Relaxed surfaces of AuCs2 (P63/mmc)

Miller indices refer to the conventional cell with roughly a = 4.8 Å, c = 18.8 Å. A slab's termination, or an adsorbate's site, needn't be the most stable one. Unless it was free, the lattice is the bulk crystal's, which may come from another functional.

A (11-28) slab (14 Au and 28 Cs atoms, net moment 1.9 μB), relaxed in r2SCAN+rVV10 with the first 28 atoms held:
42
Lattice="8.5399 0 0 0 26.7858 0 0 0 32.87" pbc="T T F"
Cs 5.693 0.881 13.003
Au 1.423 11.014 13.099
Au 7.117 24.406 13.099
Cs 2.847 7.753 13.194
Cs 5.693 21.146 13.194
Cs 7.117 12.459 14.671
Cs 1.423 25.851 14.671
Au 5.693 9.198 14.767
Au 2.847 22.591 14.767
Cs 7.117 5.938 14.863
Cs 1.423 19.331 14.863
Cs 2.847 10.643 16.339
Cs 5.693 24.036 16.339
Au 1.423 7.383 16.435
Au 7.117 20.776 16.435
Cs 2.847 4.123 16.531
Cs 5.693 17.516 16.531
Cs 7.117 8.828 18.007
Cs 1.423 22.221 18.007
Au 5.693 5.568 18.103
Au 2.847 18.961 18.103
Cs 7.117 2.308 18.199
Cs 1.423 15.701 18.199
Cs 2.847 7.013 19.675
Cs 5.693 20.406 19.675
Au 1.423 3.753 19.771
Au 7.117 17.146 19.771
Cs 2.847 0.493 19.867
Cs 1.344 26.466 8.13
Cs 5.633 24.739 9.884
Au 2.765 26.323 11.34
Cs 1.352 2.814 11.404
Au 8.488 26.235 11.374
Cs 1.428 23.003 11.526
Cs 7.364 9.308 11.575
Cs 7.112 5.157 21.344
Cs 1.176 18.851 21.295
Au 5.775 1.837 21.53
Au 0.052 1.925 21.496
Cs 7.188 25.346 21.466
Cs 2.907 3.42 22.986
Cs 7.195 1.694 24.74

A (0001) slab (2 Au and 4 Cs atoms, net moment 0.9 μB), relaxed in r2SCAN+rVV10:
6
Lattice="4.9305 0 0 -2.4653 4.27 0 0 0 29.7135" pbc="T T F"
Cs 0 2.847 8.181
Au 2.465 1.423 10.293
Cs 0 2.847 12.449
Cs 2.465 1.423 17.264
Au 0 2.847 19.42
Cs 2.465 1.423 21.532

A (10-15) slab (8 Au and 16 Cs atoms, net moment 0.2 μB), relaxed in r2SCAN+rVV10 with the first 8 atoms held:
24
Lattice="4.9305 0 0 2.4653 28.0059 0 0 0 28.3869" pbc="T T F"
Cs 2.465 15.605 11.907
Cs 2.465 20.876 13.717
Au 2.465 9.883 13.963
Cs 2.465 6.331 14.177
Cs 4.931 26.895 14.209
Au 4.931 23.343 14.424
Cs 4.931 12.35 14.67
Cs 4.931 17.621 16.48
Cs 2.465 27.323 8.124
Cs 2.465 12.638 8.642
Au 4.931 27.781 10.646
Cs 4.931 24.2 10.974
Au 4.931 13.076 11.158
Cs 4.931 2.29 11.399
Cs 4.931 9.488 11.454
Au 2.465 26.728 11.569
Au 4.931 6.498 16.818
Cs 2.465 23.738 16.933
Cs 4.931 2.93 16.988
Au 2.465 20.15 17.229
Cs 2.465 9.026 17.413
Au 2.465 5.445 17.74
Cs 4.931 20.588 19.745
Cs 4.931 5.902 20.262

A (10-13) slab (12 Au and 24 Cs atoms, net moment 0.1 μB), relaxed in r2SCAN+rVV10 with the first 24 atoms held:
36
Lattice="4.9305 0 0 0 44.3896 0 0 0 26.4002" pbc="T T F"
Cs 0 3.801 10.655
Cs 2.465 25.996 10.655
Au 2.465 11.923 11.166
Cs 0 14.488 11.236
Au 0 34.117 11.166
Cs 2.465 36.683 11.236
Au 0 0.414 11.747
Cs 0 20.044 11.677
Au 2.465 22.609 11.747
Cs 2.465 42.239 11.677
Cs 2.465 8.536 12.258
Cs 0 30.731 12.258
Cs 2.465 1.337 14.142
Cs 0 23.532 14.142
Au 0 9.458 14.653
Cs 2.465 12.024 14.723
Au 2.465 31.653 14.653
Cs 0 34.218 14.723
Cs 2.465 17.579 15.164
Au 0 20.145 15.234
Cs 0 39.774 15.164
Au 2.465 42.34 15.234
Cs 0 6.071 15.745
Cs 2.465 28.266 15.745
Cs 0 0.043 8.234
Cs 2.465 22.237 8.234
Cs 0 10.653 8.909
Cs 2.465 32.847 8.909
Au 2.465 1.196 10.503
Au 0 23.391 10.503
Au 2.465 8.677 15.897
Au 0 30.872 15.897
Cs 2.465 21.415 17.491
Cs 0 43.61 17.491
Cs 0 9.83 18.167
Cs 2.465 32.025 18.167
